Relaxed structures from a DFT study of these cases:
- the reaction RuCp2 → C10H9Ru* + H* (by C-H scission; RuCp2 = bis(cyclopentadienyl)ruthenium) at a full inhibitor layer of ethanol (bound by EtOH → C2H5O* + ½ H2; 5.7 per nm²) on bare Ru(0001)
- the reaction [C2H5O]* + RuCp2 → C5H5* + [C2H5O]Ru(C5H5) (RuCp2 = bis(cyclopentadienyl)ruthenium) at a full inhibitor layer of ethanol (bound by EtOH → C2H5O* + ½ H2; 5.7 per nm²) on bare Ru(0001)
- bis(cyclopentadienyl)ruthenium adsorbed on a full inhibitor layer of ethanol (bound by EtOH → C2H5O* + ½ H2; 5.7 per nm²), less one molecule per cell, on bare Ru(0001)
- the reaction RuCp2 → C10H9Ru* + H* (by C-H scission; RuCp2 = bis(cyclopentadienyl)ruthenium) at a full inhibitor layer of ethanol (bound by EtOH → C2H5O* + ½ H2; 5.7 per nm²), less one molecule per cell, on bare Ru(0001)
- the reaction [C2H5O]* + RuCp2 → C5H5* + [C2H5O]Ru(C5H5) (RuCp2 = bis(cyclopentadienyl)ruthenium) at a full inhibitor layer of ethanol (bound by EtOH → C2H5O* + ½ H2; 5.7 per nm²), less one molecule per cell, on bare Ru(0001)

They can include metastable forms and reference structures, such as a clean host or a free molecule. Learned potentials proposed many of the starting structures, and made any amorphous part.

A slab (C28H55O9Ru101), relaxed in r2SCAN+rVV10 with the first 50 atoms held:
193
Lattice="13.485 0 0 -6.7425 11.6784 0 0 0 30" pbc="T T F"
Ru 0 1.557 6
Ru 2.697 1.557 6
Ru 5.394 1.557 6
Ru 8.091 1.557 6
Ru 10.788 1.557 6
Ru -1.349 3.893 6
Ru 1.348 3.893 6
Ru 4.045 3.893 6
Ru 6.742 3.893 6
Ru 9.439 3.893 6
Ru -2.697 6.229 6
Ru 0 6.229 6
Ru 2.697 6.229 6
Ru 5.394 6.229 6
Ru 8.091 6.229 6
Ru -4.046 8.564 6
Ru -1.349 8.564 6
Ru 1.348 8.564 6
Ru 4.045 8.564 6
Ru 6.742 8.564 6
Ru -5.394 10.9 6
Ru -2.697 10.9 6
Ru 0 10.9 6
Ru 2.697 10.9 6
Ru 5.394 10.9 6
Ru 1.348 0.779 8.126
Ru 4.045 0.779 8.126
Ru 6.742 0.779 8.126
Ru 9.439 0.779 8.126
Ru 12.136 0.779 8.126
Ru 0 3.114 8.126
Ru 2.697 3.114 8.126
Ru 5.394 3.114 8.126
Ru 8.091 3.114 8.126
Ru 10.788 3.114 8.126
Ru -1.349 5.45 8.126
Ru 1.348 5.45 8.126
Ru 4.045 5.45 8.126
Ru 6.742 5.45 8.126
Ru 9.439 5.45 8.126
Ru -2.697 7.786 8.126
Ru 0 7.786 8.126
Ru 2.697 7.786 8.126
Ru 5.394 7.786 8.126
Ru 8.091 7.786 8.126
Ru -4.046 10.121 8.126
Ru -1.349 10.121 8.126
Ru 1.348 10.121 8.126
Ru 4.045 10.121 8.126
Ru 6.742 10.121 8.126
Ru 0.011 1.55 10.236
Ru 10.785 1.544 10.246
Ru 8.098 1.555 10.242
Ru -1.351 3.903 10.234
Ru 4.05 3.911 10.243
Ru 6.734 3.884 10.249
Ru -0.003 6.229 10.219
Ru 8.102 6.245 10.241
Ru 6.749 8.558 10.212
Ru -5.401 10.903 10.245
Ru -0.011 10.914 10.249
Ru 2.691 1.567 10.253
Ru 5.393 1.552 10.281
Ru 1.364 3.893 10.257
Ru 9.445 3.89 10.254
Ru -2.69 6.231 10.271
Ru 2.704 6.238 10.258
Ru 5.381 6.234 10.28
Ru -4.032 8.56 10.276
Ru -1.347 8.565 10.259
Ru 1.342 8.554 10.257
Ru 4.041 8.574 10.266
Ru -2.698 10.894 10.256
Ru 2.711 10.9 10.278
Ru 5.39 10.9 10.273
Ru 1.412 0.72 12.309
Ru 4.067 0.759 12.28
Ru 6.791 0.809 12.32
Ru 9.385 0.806 12.308
Ru 12.155 0.811 12.299
Ru -0.024 3.064 12.272
Ru 2.69 3.142 12.316
Ru 5.358 3.118 12.305
Ru 8.107 3.149 12.292
Ru 10.85 3.11 12.288
Ru -1.336 5.447 12.287
Ru 6.788 5.435 12.281
Ru 9.41 5.426 12.288
Ru 1.302 5.47 12.27
Ru 2.732 7.777 12.302
Ru 5.406 7.802 12.325
Ru 8.057 7.811 12.293
Ru -1.308 10.122 12.299
Ru 1.32 10.093 12.273
Ru 6.73 10.086 12.272
Ru -4.062 10.165 12.308
Ru 4.04 5.423 12.431
Ru -2.727 7.759 12.352
Ru 0.012 7.794 12.417
Ru 4.028 10.149 12.38
H 4.08 6.993 13.38
O -0.007 6.091 13.838
O 6.722 8.562 13.839
O -1.251 2.349 13.887
O 8.138 4.686 13.907
O -0.094 9.389 13.902
O 8.143 1.23 13.986
O -4.416 11.49 14.023
C 3.997 4.166 14.095
O -2.614 7.554 14.331
O 4.102 10.246 14.386
C 5.059 3.28 14.63
H 6.123 3.484 14.602
C 2.756 3.573 14.64
H 1.788 4.052 14.642
H 8.909 7.131 14.791
H -6.123 10.666 14.836
H 3.525 8.345 14.943
H 2.239 9.527 14.872
H 9.981 3.133 15.022
H -4.102 8.81 14.959
H 10.523 4.822 15.084
C -3.743 7.781 15.114
H -2.346 10.369 15.053
H 1.108 11.214 15.1
C -5.341 11.379 15.105
H 9.445 0.247 15.217
C 8.379 0.485 15.179
H 0.892 0.66 15.204
C 3.295 9.402 15.153
H -0.963 11.439 15.231
C -0.926 2.412 15.273
C 8.41 4.557 15.297
C 0.049 6.006 15.259
H 6.594 6.378 15.327
H 1.377 7.671 15.286
C 6.546 8.526 15.254
C -0.457 9.373 15.287
C 4.461 2.184 15.353
H 0.167 2.406 15.362
C 3.059 2.38 15.376
H 4.976 7.04 15.392
H 12.091 0.32 15.527
C 9.826 4.096 15.516
H 0.055 4.944 15.531
H -0.934 8.418 15.496
H 5.87 9.346 15.505
H 2.188 6.13 15.557
H -0.875 6.448 15.643
C -1.4 10.505 15.582
H -1.274 3.374 15.66
H 7.695 3.851 15.732
C 6.002 7.207 15.717
H 7.515 8.717 15.718
H 4.98 1.361 15.81
H 8.253 5.524 15.783
C 1.284 6.704 15.772
H 2.337 1.753 15.861
H 0.457 9.461 15.886
C 11.946 1.269 16.049
H 10.873 1.414 16.173
H 6.933 1.623 16.322
C 7.943 1.223 16.428
Ru 4.006 3.957 16.447
H -4.265 10.024 16.433
C -4.713 11.014 16.438
H 10.038 3.987 16.585
C -3.448 7.539 16.587
C 3.446 9.661 16.647
H 2.807 0.043 16.732
H 8.611 2.051 16.664
H -3.079 6.523 16.742
H -1.595 10.581 16.657
H 6.036 7.187 16.807
H 1.216 6.866 16.851
H 3.232 10.703 16.892
H 12.398 1.207 17.044
H -2.693 8.237 16.958
H 4.457 9.439 16.996
H -4.352 7.668 17.189
H 2.749 9.029 17.206
H -5.496 11.028 17.203
H 7.945 0.534 17.278
H 3.873 6.726 17.497
H 6.199 5.364 17.808
C 3.979 5.697 17.803
C 5.204 4.985 17.974
C 2.908 4.804 18.119
H 1.855 5.035 18.094
C 4.896 3.659 18.399
C 3.474 3.546 18.49
H 5.612 2.878 18.606
H 2.925 2.663 18.78

A slab (C18H45O9Ru100), relaxed in r2SCAN+rVV10 with the first 50 atoms held:
172
Lattice="13.485 0 0 -6.7425 11.6784 0 0 0 25" pbc="T T F"
Ru 0 1.557 6
Ru 2.697 1.557 6
Ru 5.394 1.557 6
Ru 8.091 1.557 6
Ru 10.788 1.557 6
Ru -1.349 3.893 6
Ru 1.348 3.893 6
Ru 4.045 3.893 6
Ru 6.742 3.893 6
Ru 9.439 3.893 6
Ru -2.697 6.229 6
Ru 0 6.229 6
Ru 2.697 6.229 6
Ru 5.394 6.229 6
Ru 8.091 6.229 6
Ru -4.046 8.564 6
Ru -1.349 8.564 6
Ru 1.348 8.564 6
Ru 4.045 8.564 6
Ru 6.742 8.564 6
Ru -5.394 10.9 6
Ru -2.697 10.9 6
Ru 0 10.9 6
Ru 2.697 10.9 6
Ru 5.394 10.9 6
Ru 1.348 0.779 8.126
Ru 4.045 0.779 8.126
Ru 6.742 0.779 8.126
Ru 9.439 0.779 8.126
Ru 12.136 0.779 8.126
Ru 0 3.114 8.126
Ru 2.697 3.114 8.126
Ru 5.394 3.114 8.126
Ru 8.091 3.114 8.126
Ru 10.788 3.114 8.126
Ru -1.349 5.45 8.126
Ru 1.348 5.45 8.126
Ru 4.045 5.45 8.126
Ru 6.742 5.45 8.126
Ru 9.439 5.45 8.126
Ru -2.697 7.786 8.126
Ru 0 7.786 8.126
Ru 2.697 7.786 8.126
Ru 5.394 7.786 8.126
Ru 8.091 7.786 8.126
Ru -4.046 10.121 8.126
Ru -1.349 10.121 8.126
Ru 1.348 10.121 8.126
Ru 4.045 10.121 8.126
Ru 6.742 10.121 8.126
Ru 10.782 1.544 10.247
Ru 0.004 1.552 10.239
Ru 2.701 1.568 10.243
Ru 8.092 1.556 10.241
Ru -1.351 3.905 10.235
Ru 6.733 3.885 10.248
Ru 0.003 6.221 10.222
Ru 8.095 6.245 10.244
Ru 6.745 8.559 10.221
Ru -5.404 10.902 10.244
Ru -0.018 10.918 10.246
Ru 5.39 1.555 10.275
Ru 1.362 3.895 10.258
Ru 4.054 3.893 10.251
Ru 9.443 3.89 10.257
Ru -2.689 6.234 10.272
Ru 2.695 6.223 10.267
Ru 5.382 6.231 10.271
Ru 1.346 8.544 10.256
Ru -4.037 8.558 10.287
Ru -1.348 8.562 10.262
Ru 4.049 8.573 10.268
Ru -2.694 10.9 10.253
Ru 2.711 10.899 10.271
Ru 5.392 10.898 10.275
Ru 1.421 0.743 12.284
Ru 4.02 0.795 12.33
Ru 6.773 0.825 12.324
Ru 9.375 0.797 12.306
Ru 12.156 0.812 12.303
Ru -0.012 3.065 12.291
Ru 5.333 3.13 12.305
Ru 10.852 3.106 12.292
Ru 2.715 3.161 12.296
Ru 8.085 3.154 12.304
Ru -1.335 5.44 12.293
Ru 1.358 5.431 12.319
Ru 4.044 5.433 12.308
Ru 6.744 5.417 12.306
Ru 9.42 5.428 12.288
Ru 2.755 7.755 12.303
Ru 5.395 7.782 12.317
Ru 8.05 7.816 12.306
Ru -1.31 10.108 12.302
Ru 1.315 10.1 12.257
Ru 6.734 10.098 12.296
Ru -4.042 10.154 12.297
Ru -2.737 7.759 12.363
Ru 0.013 7.804 12.402
Ru 4.016 10.136 12.365
O 0.005 6.074 13.818
O 6.681 8.621 13.839
O 2.638 0.103 13.934
O -1.263 2.329 13.887
O 8.119 4.684 13.865
O -0.072 9.353 13.887
O 8.132 1.173 13.974
O -2.67 7.553 14.34
O 3.96 10.161 14.359
H 3.509 8.178 14.742
H 2.139 9.28 14.734
H 8.825 7.262 14.789
H 2.074 1.734 15.03
C 3.195 9.207 15.031
H 1.028 11.125 15.013
C 2.069 0.641 15.135
H 9.762 2.936 15.063
C -3.778 7.831 15.138
H -4.058 8.896 15.05
H -2.334 10.065 15.136
H 1.026 0.306 15.18
C 8.229 0.42 15.18
H 10.407 4.586 15.173
C 0.041 5.75 15.211
H 12.231 0.146 15.33
C -0.981 2.282 15.289
C 8.276 4.474 15.263
H -0.082 4.668 15.283
H 2.181 5.657 15.346
C 6.546 8.743 15.259
C -0.388 9.212 15.279
H 9.288 0.234 15.374
H 0.103 2.351 15.411
H -0.795 8.213 15.429
H 5.824 9.542 15.434
H -1.066 11.248 15.41
H 6.743 6.625 15.532
H 5.08 7.183 15.546
H 7.471 3.81 15.593
C 9.64 3.904 15.556
H -0.825 6.23 15.68
H 1.497 7.247 15.711
H 7.517 9.05 15.658
C -1.402 10.245 15.672
H -1.426 3.166 15.753
H 8.162 5.434 15.774
C 1.348 6.175 15.83
C 11.97 1.024 15.925
C 6.093 7.435 15.862
H 0.537 9.316 15.856
H 10.883 1.052 15.998
H 6.57 1.485 16.051
C 7.564 1.133 16.338
C 2.788 0.248 16.402
H 3.82 0.596 16.398
C 3.3 9.374 16.542
H 9.784 3.778 16.633
C -3.499 7.491 16.594
H -3.966 10.846 16.553
H 8.149 1.988 16.673
H -3.234 6.437 16.698
H -1.594 10.21 16.747
H 2.909 10.347 16.847
H 12.378 0.91 16.934
H 1.354 5.938 16.898
H 4.334 9.307 16.879
H 6.121 7.484 16.953
H -2.675 8.092 16.983
H 2.728 8.598 17.056
H 7.451 0.446 17.182
H 2.272 0.715 17.246
H -4.384 7.685 17.208

A slab (C21H45O8Ru100), relaxed in r2SCAN+rVV10 with the first 50 atoms held:
174
Lattice="13.485 0 0 -6.7425 11.6784 0 0 0 30" pbc="T T F"
Ru 0 1.557 6
Ru 2.697 1.557 6
Ru 5.394 1.557 6
Ru 8.091 1.557 6
Ru 10.788 1.557 6
Ru -1.349 3.893 6
Ru 1.348 3.893 6
Ru 4.045 3.893 6
Ru 6.742 3.893 6
Ru 9.439 3.893 6
Ru -2.697 6.229 6
Ru 0 6.229 6
Ru 2.697 6.229 6
Ru 5.394 6.229 6
Ru 8.091 6.229 6
Ru -4.046 8.564 6
Ru -1.349 8.564 6
Ru 1.348 8.564 6
Ru 4.045 8.564 6
Ru 6.742 8.564 6
Ru -5.394 10.9 6
Ru -2.697 10.9 6
Ru 0 10.9 6
Ru 2.697 10.9 6
Ru 5.394 10.9 6
Ru 1.348 0.779 8.126
Ru 4.045 0.779 8.126
Ru 6.742 0.779 8.126
Ru 9.439 0.779 8.126
Ru 12.136 0.779 8.126
Ru 0 3.114 8.126
Ru 2.697 3.114 8.126
Ru 5.394 3.114 8.126
Ru 8.091 3.114 8.126
Ru 10.788 3.114 8.126
Ru -1.349 5.45 8.126
Ru 1.348 5.45 8.126
Ru 4.045 5.45 8.126
Ru 6.742 5.45 8.126
Ru 9.439 5.45 8.126
Ru -2.697 7.786 8.126
Ru 0 7.786 8.126
Ru 2.697 7.786 8.126
Ru 5.394 7.786 8.126
Ru 8.091 7.786 8.126
Ru -4.046 10.121 8.126
Ru -1.349 10.121 8.126
Ru 1.348 10.121 8.126
Ru 4.045 10.121 8.126
Ru 6.742 10.121 8.126
Ru 0.014 1.549 10.236
Ru 5.389 1.542 10.248
Ru 10.784 1.542 10.24
Ru 8.085 1.557 10.232
Ru -1.354 3.901 10.238
Ru 4.052 3.892 10.232
Ru -0.005 6.228 10.227
Ru 8.107 6.229 10.246
Ru -4.053 8.561 10.234
Ru -1.332 8.566 10.249
Ru -2.696 10.902 10.248
Ru 2.69 1.555 10.258
Ru 1.353 3.898 10.264
Ru 6.744 3.887 10.274
Ru 9.428 3.899 10.285
Ru -2.708 6.216 10.274
Ru 2.692 6.23 10.262
Ru 5.377 6.219 10.252
Ru 1.344 8.571 10.257
Ru 4.043 8.572 10.266
Ru 6.741 8.576 10.254
Ru -5.395 10.905 10.271
Ru -0.002 10.904 10.267
Ru 2.713 10.895 10.256
Ru 5.383 10.891 10.271
Ru 1.362 0.74 12.35
Ru 4.076 0.774 12.284
Ru 6.766 0.778 12.315
Ru 9.384 0.776 12.29
Ru 12.122 0.824 12.284
Ru -0.044 3.073 12.284
Ru 2.688 3.106 12.305
Ru 8.082 3.072 12.299
Ru 10.825 3.102 12.282
Ru 4.041 5.432 12.328
Ru -1.319 5.474 12.293
Ru 1.296 5.482 12.299
Ru 6.758 5.478 12.278
Ru -2.714 7.826 12.279
Ru 0.017 7.767 12.32
Ru 2.711 7.812 12.3
Ru 5.419 7.769 12.294
Ru 8.027 7.765 12.288
Ru -4.011 10.09 12.282
Ru -1.366 10.094 12.324
Ru 1.322 10.078 12.275
Ru 6.743 10.135 12.303
Ru 5.373 3.117 12.36
Ru 9.447 5.439 12.369
Ru 4.025 10.115 12.373
O 8.091 1.211 13.935
O -1.278 2.337 13.859
O -0.121 6.275 13.876
O 6.81 7.104 13.906
O -2.68 9.333 13.876
O 9.251 5.476 14.336
O 1.358 0.528 14.357
C 2.956 4.491 14.443
O 3.972 10.126 14.367
H 6.689 10.666 14.418
C 4.398 2.671 14.462
C 2.989 3.054 14.451
C 5.202 3.852 14.482
C 4.295 5.011 14.459
H 2.989 8.305 14.558
H -5.086 10.186 14.642
H 2.081 5.068 14.713
H 4.739 1.698 14.789
H 2.207 2.416 14.843
H 6.213 3.889 14.868
H -2.408 4.684 14.853
H 4.548 5.966 14.897
C -5.804 10.992 14.876
H 9.712 3.584 14.993
H 4.711 8.301 14.964
C 3.804 8.922 15.038
C 10.017 4.632 15.147
H 0.743 11.29 15.087
C 8.098 0.518 15.191
H 8.329 7.391 15.245
C 7.241 7.5 15.216
C -1.048 2.306 15.269
C -0.352 6.371 15.278
H 6.979 8.554 15.336
C -2.592 9.426 15.292
H -1.457 11.237 15.301
H 9.12 0.189 15.39
H -0.036 1.923 15.419
H -1.396 6.671 15.423
H 0.528 8.325 15.418
H -3.214 11.487 15.358
H 11.422 0.425 15.53
H -1.095 3.335 15.639
H -1.751 8.808 15.621
H -0.23 5.369 15.711
H -3.512 9.006 15.719
C -2.394 10.861 15.721
H 10.41 1.849 15.805
H 1.628 7.011 15.839
C 11.408 1.436 15.948
C 0.596 7.354 15.919
H 6.536 1.702 16.102
H 6.792 5.614 16.148
C 7.572 1.412 16.289
C 6.629 6.676 16.326
H 8.172 2.323 16.365
H 5.56 6.859 16.442
C -5.99 11.06 16.387
C 3.455 9.171 16.496
C 9.869 5.006 16.611
H 2.504 9.7 16.582
H -0.029 0.086 16.662
H -3.346 6.054 16.768
H 7.23 10.081 16.793
H -2.346 10.937 16.811
H -5.054 11.383 16.847
H 11.602 1.383 17.023
H 8.842 4.867 16.951
H 0.355 7.482 16.977
H 3.383 8.232 17.05
H 4.234 9.786 16.954
H 7.615 0.893 17.25
H 10.522 4.384 17.231
H 7.116 6.94 17.269

A molecule (C7H10ORu), relaxed in r2SCAN+rVV10:
19
C7H10ORu
C 2.259 0.042 -1.57
C 1.434 -1.163 -1.973
O 0.218 -1.209 -1.267
H 1.703 0.961 -1.768
H 3.197 0.073 -2.127
H 2.484 0.002 -0.503
H 1.209 -1.136 -3.046
H 1.984 -2.091 -1.775
Ru -0.817 -0.483 0.083
C -0.52 -0.004 2.11
C -1.874 -0.443 1.964
C -2.527 0.424 1.048
C -1.586 1.407 0.614
C -0.338 1.154 1.279
H 0.232 -0.467 2.73
H -2.307 -1.316 2.428
H -3.541 0.321 0.695
H -1.779 2.195 -0.098
H 0.568 1.731 1.177

A slab (C26H50O8Ru101), relaxed in r2SCAN+rVV10 with the first 50 atoms held:
185
Lattice="13.485 0 0 -6.7425 11.6784 0 0 0 27.5" pbc="T T F"
Ru 0 1.557 6
Ru 2.697 1.557 6
Ru 5.394 1.557 6
Ru 8.091 1.557 6
Ru 10.788 1.557 6
Ru -1.349 3.893 6
Ru 1.348 3.893 6
Ru 4.045 3.893 6
Ru 6.742 3.893 6
Ru 9.439 3.893 6
Ru -2.697 6.229 6
Ru 0 6.229 6
Ru 2.697 6.229 6
Ru 5.394 6.229 6
Ru 8.091 6.229 6
Ru -4.046 8.564 6
Ru -1.349 8.564 6
Ru 1.348 8.564 6
Ru 4.045 8.564 6
Ru 6.742 8.564 6
Ru -5.394 10.9 6
Ru -2.697 10.9 6
Ru 0 10.9 6
Ru 2.697 10.9 6
Ru 5.394 10.9 6
Ru 1.348 0.779 8.126
Ru 4.045 0.779 8.126
Ru 6.742 0.779 8.126
Ru 9.439 0.779 8.126
Ru 12.136 0.779 8.126
Ru 0 3.114 8.126
Ru 2.697 3.114 8.126
Ru 5.394 3.114 8.126
Ru 8.091 3.114 8.126
Ru 10.788 3.114 8.126
Ru -1.349 5.45 8.126
Ru 1.348 5.45 8.126
Ru 4.045 5.45 8.126
Ru 6.742 5.45 8.126
Ru 9.439 5.45 8.126
Ru -2.697 7.786 8.126
Ru 0 7.786 8.126
Ru 2.697 7.786 8.126
Ru 5.394 7.786 8.126
Ru 8.091 7.786 8.126
Ru -4.046 10.121 8.126
Ru -1.349 10.121 8.126
Ru 1.348 10.121 8.126
Ru 4.045 10.121 8.126
Ru 6.742 10.121 8.126
Ru 0.021 1.55 10.24
Ru 2.68 1.551 10.244
Ru 10.776 1.555 10.248
Ru -1.354 3.904 10.246
Ru 4.054 3.905 10.241
Ru 0.003 6.227 10.225
Ru 8.094 6.238 10.245
Ru -4.054 8.553 10.237
Ru -1.331 8.565 10.247
Ru -0.006 10.898 10.246
Ru 2.717 10.887 10.246
Ru 5.404 1.554 10.255
Ru 8.088 1.569 10.259
Ru 1.354 3.902 10.278
Ru 6.737 3.885 10.253
Ru 9.439 3.888 10.256
Ru -2.698 6.215 10.28
Ru 2.699 6.221 10.272
Ru 5.389 6.225 10.268
Ru 1.345 8.564 10.263
Ru 4.054 8.574 10.256
Ru 6.743 8.558 10.257
Ru -5.389 10.908 10.269
Ru -2.692 10.907 10.251
Ru 5.386 10.889 10.272
Ru 6.777 0.749 12.312
Ru 4.045 0.823 12.297
Ru 9.394 0.766 12.303
Ru 12.122 0.825 12.276
Ru -0.024 3.085 12.288
Ru 2.74 3.11 12.295
Ru 5.349 3.099 12.317
Ru 10.836 3.094 12.314
Ru 8.089 3.153 12.32
Ru 6.771 5.45 12.32
Ru 9.418 5.431 12.311
Ru -1.331 5.469 12.312
Ru 1.346 5.457 12.33
Ru 4.039 5.474 12.303
Ru 5.414 7.744 12.297
Ru -2.719 7.814 12.292
Ru 0.017 7.758 12.313
Ru 2.734 7.782 12.303
Ru 8.063 7.785 12.294
Ru -4.005 10.084 12.285
Ru -1.382 10.087 12.311
Ru 1.322 10.145 12.289
Ru 6.754 10.104 12.299
Ru 1.34 0.734 12.368
Ru 4.05 10.094 12.369
O -1.308 2.344 13.836
O -0.061 6.237 13.835
O 4.004 2.379 13.877
O 8.088 4.69 13.869
O -2.662 9.329 13.872
O 1.337 11.643 13.854
H 6.67 10.559 14.306
O 1.243 0.52 14.365
H 2.923 8.25 14.352
O 4.014 10.036 14.367
H -5.094 10.195 14.664
H 5.342 7.711 14.769
C -5.879 10.953 14.837
C 3.564 8.908 15.025
H 3.094 4.625 15.086
C -0.273 6.291 15.244
H 6.469 1.467 15.306
C -1.232 2.314 15.259
C 3.779 2.589 15.272
H 4.84 4.463 15.316
C 8.126 4.813 15.286
H 9.253 6.637 15.27
H 7.497 6.871 15.336
C -2.577 9.427 15.289
H -1.614 11.336 15.255
C 1.23 11.617 15.273
H 11.127 0.486 15.391
H -1.295 6.657 15.402
H -3.37 11.431 15.385
H -0.259 1.881 15.512
H 10.162 1.963 15.543
H 8.108 2.07 15.499
H 2.792 2.172 15.505
H 0.698 8.19 15.453
H 0.559 10.791 15.541
H -1.268 3.346 15.621
C 3.868 4.058 15.617
H 8.952 4.189 15.649
H -0.214 5.272 15.635
C 4.685 8.056 15.583
H -1.687 8.871 15.611
H 7.19 4.406 15.687
C 8.322 6.252 15.7
H -3.461 8.936 15.717
C -2.491 10.873 15.715
H 2.223 11.401 15.677
C 7.435 1.257 15.773
C 11.113 1.497 15.811
H 4.532 2.019 15.827
H 1.748 6.8 15.76
H 2.867 9.198 15.831
C 0.739 7.193 15.901
H 4.297 7.17 16.094
H 5.29 8.639 16.281
C -6.224 10.975 16.32
H -2.549 4.957 16.466
H 6.327 11.504 16.506
H 0.978 3.649 16.672
H 3.738 4.203 16.693
H 7.16 9.955 16.696
H 8.377 6.33 16.789
H -2.404 10.951 16.802
H 7.314 1.246 16.86
H 11.18 1.437 16.901
H -5.417 11.47 16.867
H 0.537 7.268 16.972
C -2.536 5.03 17.543
C 0.863 3.661 17.746
H -1.688 7.073 17.9
H -0.058 1.666 18.168
H 10.055 3.083 18.191
H 1.721 5.645 18.328
C -2.081 6.151 18.302
C 0.32 2.606 18.539
C 10.477 4.039 18.457
C 1.261 4.715 18.624
Ru -0.89 4.398 18.828
C -2.267 5.852 19.687
C 10.644 4.547 19.782
C 0.385 3.006 19.909
C 0.966 4.311 19.962
H -2.026 6.502 20.513
H 10.378 4.037 20.695
H 0.058 2.424 20.757
H 1.156 4.885 20.855

A slab (C26H50O8Ru101), relaxed in r2SCAN+rVV10 with the first 50 atoms held:
185
Lattice="13.485 0 0 -6.7425 11.6784 0 0 0 27.5" pbc="T T F"
Ru 0 1.557 6
Ru 2.697 1.557 6
Ru 5.394 1.557 6
Ru 8.091 1.557 6
Ru 10.788 1.557 6
Ru -1.349 3.893 6
Ru 1.348 3.893 6
Ru 4.045 3.893 6
Ru 6.742 3.893 6
Ru 9.439 3.893 6
Ru -2.697 6.229 6
Ru 0 6.229 6
Ru 2.697 6.229 6
Ru 5.394 6.229 6
Ru 8.091 6.229 6
Ru -4.046 8.564 6
Ru -1.349 8.564 6
Ru 1.348 8.564 6
Ru 4.045 8.564 6
Ru 6.742 8.564 6
Ru -5.394 10.9 6
Ru -2.697 10.9 6
Ru 0 10.9 6
Ru 2.697 10.9 6
Ru 5.394 10.9 6
Ru 1.348 0.779 8.126
Ru 4.045 0.779 8.126
Ru 6.742 0.779 8.126
Ru 9.439 0.779 8.126
Ru 12.136 0.779 8.126
Ru 0 3.114 8.126
Ru 2.697 3.114 8.126
Ru 5.394 3.114 8.126
Ru 8.091 3.114 8.126
Ru 10.788 3.114 8.126
Ru -1.349 5.45 8.126
Ru 1.348 5.45 8.126
Ru 4.045 5.45 8.126
Ru 6.742 5.45 8.126
Ru 9.439 5.45 8.126
Ru -2.697 7.786 8.126
Ru 0 7.786 8.126
Ru 2.697 7.786 8.126
Ru 5.394 7.786 8.126
Ru 8.091 7.786 8.126
Ru -4.046 10.121 8.126
Ru -1.349 10.121 8.126
Ru 1.348 10.121 8.126
Ru 4.045 10.121 8.126
Ru 6.742 10.121 8.126
Ru 0.018 1.547 10.242
Ru 2.679 1.552 10.245
Ru -1.355 3.905 10.249
Ru 4.052 3.899 10.247
Ru 0.001 6.223 10.224
Ru 8.097 6.237 10.244
Ru -4.057 8.554 10.239
Ru -1.331 8.566 10.248
Ru 4.051 8.566 10.217
Ru -0.007 10.901 10.244
Ru 2.714 10.899 10.245
Ru 5.405 1.554 10.255
Ru 8.087 1.57 10.263
Ru 10.779 1.558 10.253
Ru 1.355 3.901 10.277
Ru 6.735 3.888 10.255
Ru 9.441 3.887 10.258
Ru -2.695 6.213 10.28
Ru 2.696 6.224 10.27
Ru 5.395 6.23 10.275
Ru 6.743 8.549 10.268
Ru 1.345 8.56 10.274
Ru -5.385 10.911 10.264
Ru -2.692 10.906 10.251
Ru 5.385 10.901 10.27
Ru 9.403 0.748 12.312
Ru 4.046 0.822 12.294
Ru 6.78 0.75 12.316
Ru 12.108 0.813 12.292
Ru -0.022 3.08 12.288
Ru 2.733 3.11 12.301
Ru 5.352 3.097 12.319
Ru 10.834 3.097 12.318
Ru 8.084 3.155 12.318
Ru 4.039 5.44 12.299
Ru 6.775 5.446 12.317
Ru 9.424 5.426 12.311
Ru -1.334 5.464 12.319
Ru 1.354 5.456 12.331
Ru -2.717 7.813 12.29
Ru 0.019 7.753 12.309
Ru 2.741 7.804 12.31
Ru 5.397 7.786 12.337
Ru 8.06 7.783 12.296
Ru -4.004 10.083 12.285
Ru -1.383 10.085 12.312
Ru 4.054 10.094 12.31
Ru 6.765 10.116 12.293
Ru 1.319 10.15 12.29
Ru 1.339 0.733 12.374
O -1.308 2.35 13.842
O -0.033 6.242 13.831
O 4.001 2.356 13.876
O 8.1 4.715 13.881
O 4.074 8.633 13.855
O -2.66 9.328 13.875
O 1.338 11.643 13.872
H 6.69 10.543 14.291
O 1.246 0.509 14.384
H -5.079 10.182 14.66
C -5.862 10.939 14.84
H 3.061 4.559 15.136
H 7.83 7.057 15.12
C -0.148 6.373 15.244
H 9.529 6.577 15.2
H -1.618 11.348 15.23
H 6.476 1.527 15.284
C -1.211 2.334 15.261
C 3.777 2.535 15.274
H 4.816 4.413 15.31
C 8.149 4.933 15.285
H 0.767 8.315 15.285
C 4.151 8.804 15.269
C -2.562 9.43 15.289
C 1.215 11.657 15.288
H 11.136 0.527 15.419
H 8.122 2.115 15.44
H -3.37 11.426 15.392
H -0.241 1.892 15.505
H 2.795 2.107 15.504
H -1.166 6.725 15.452
H 1.888 6.972 15.533
H 4.809 9.659 15.465
H 10.181 2.003 15.591
H -1.23 3.369 15.615
C 3.858 3.998 15.638
C 8.532 6.363 15.597
H 5.681 7.327 15.551
H -1.666 8.88 15.605
H 3.147 9.056 15.63
H 0.527 10.851 15.575
H 8.887 4.241 15.711
H 7.167 4.683 15.704
H -0.033 5.382 15.694
H 4.041 6.7 15.709
H -3.439 8.935 15.729
C -2.481 10.878 15.708
H 2.197 11.434 15.719
C 7.442 1.32 15.75
C 11.135 1.536 15.844
H 4.535 1.963 15.818
C 0.886 7.339 15.767
C 4.682 7.555 15.93
C -6.218 10.932 16.321
H -2.448 4.999 16.452
H 6.381 11.534 16.523
H 1.016 3.585 16.57
H 3.761 4.131 16.719
H 8.532 6.536 16.676
H 7.079 9.909 16.657
H 7.331 1.347 16.838
H -2.375 10.962 16.794
H 11.225 1.472 16.931
H 0.793 7.453 16.85
H -5.381 11.339 16.893
H 4.732 7.686 17.014
C -2.406 5.094 17.527
C 0.949 3.64 17.646
H -1.488 7.118 17.821
H 1.86 5.632 18.108
H 0.014 1.679 18.19
H 10.162 3.18 18.239
C -1.899 6.218 18.251
C 0.424 2.626 18.506
C 10.613 4.132 18.474
C 1.402 4.721 18.463
Ru -0.738 4.45 18.773
C -2.048 5.947 19.646
C 1.159 4.376 19.829
C -2.65 4.658 19.784
C 0.554 3.081 19.855
H -1.758 6.601 20.454
H 0.251 2.541 20.739
H 10.592 4.168 20.715
H 1.392 4.984 20.689
